Relaxed crystal structures

CoAl3 (P63/mmc), relaxed in r2SCAN:
{"group": "P6_3/mmc", "cell": {"a": 4.116, "c": 7.499}, "sites": [["Co", "2c", "1/3", "2/3", 0.25], ["Al", "2b", 0, 0, 0.25], ["Al", "4f", "1/3", "2/3", 0.5772]]}

CoIrAl6 (P-6m2), relaxed in r2SCAN:
{"group": "P-6m2", "cell": {"a": 4.202, "c": 7.636}, "sites": [["Co", "1c", "1/3", "2/3", 0], ["Ir", "1f", "2/3", "1/3", 0.5], ["Al", "1a", 0, 0, 0], ["Al", "1b", 0, 0, 0.5], ["Al", "2h", "1/3", "2/3", 0.322], ["Al", "2i", "2/3", "1/3", 0.1664]]}

YbCo2Al9 (P6/mmm), relaxed in r2SCAN:
{"group": "P6/mmm", "cell": {"a": 7.81, "c": 3.826}, "sites": [["Yb", "1a", 0, 0, 0], ["Co", "2c", "1/3", "2/3", 0], ["Al", "3f", 0.5, 0, 0], ["Al", "6m", 0.2125, 0.425, 0.5]]}

SrCo2Ga3Al6 (P6/mmm), relaxed in r2SCAN:
{"group": "P6/mmm", "cell": {"a": 7.869, "c": 3.871}, "sites": [["Sr", "1a", 0, 0, 0], ["Co", "2c", "1/3", "2/3", 0], ["Ga", "3f", 0.5, 0, 0], ["Al", "6m", 0.2143, 0.4286, 0.5]]}

KCo2Al8Si (Cmmm), relaxed in r2SCAN:
{"group": "Cmmm", "cell": {"a": 7.886, "b": 13.397, "c": 3.883}, "sites": [["K", "2a", 0, 0, 0], ["Co", "4i", 0, 0.339, 0], ["Si", "2b", 0.5, 0, 0], ["Al", "4e", 0.25, 0.25, 0], ["Al", "4j", 0, 0.2173, 0.5], ["Al", "8q", 0.3206, 0.1051, 0.5]]}

SrCo2Al9 (Cmc21), relaxed in r2SCAN:
{"group": "Cmc2_1", "cell": {"a": 8.976, "b": 10.041, "c": 8.923}, "sites": [["Sr", "4a", 0, 0.1093, 0.25], ["Co", "8b", 0.261, 0.2484, -0.0023], ["Al", "8b", 0.226, 0.3586, 0.2473], ["Al", "8b", 0.3514, 0.1262, 0.2454], ["Al", "8b", 0.2324, -0.0006, -0.0011], ["Al", "4a", 0, 0.1679, 0.5966], ["Al", "4a", 0, 0.3388, 0.0108], ["Al", "4a", 0, 0.3843, 0.4467]]}

SrCo2Al9 (I41/amd), relaxed in r2SCAN:
{"group": "I4_1/amd", "origin": 1, "cell": {"a": 10.606, "c": 6.851}, "sites": [["Sr", "4a", 0, 0, 0], ["Co", "8d", 0, 0.25, 0.625], ["Al", "4b", 0, 0, 0.5], ["Al", "32i", 0.1233, 0.1982, 0.3196]]}
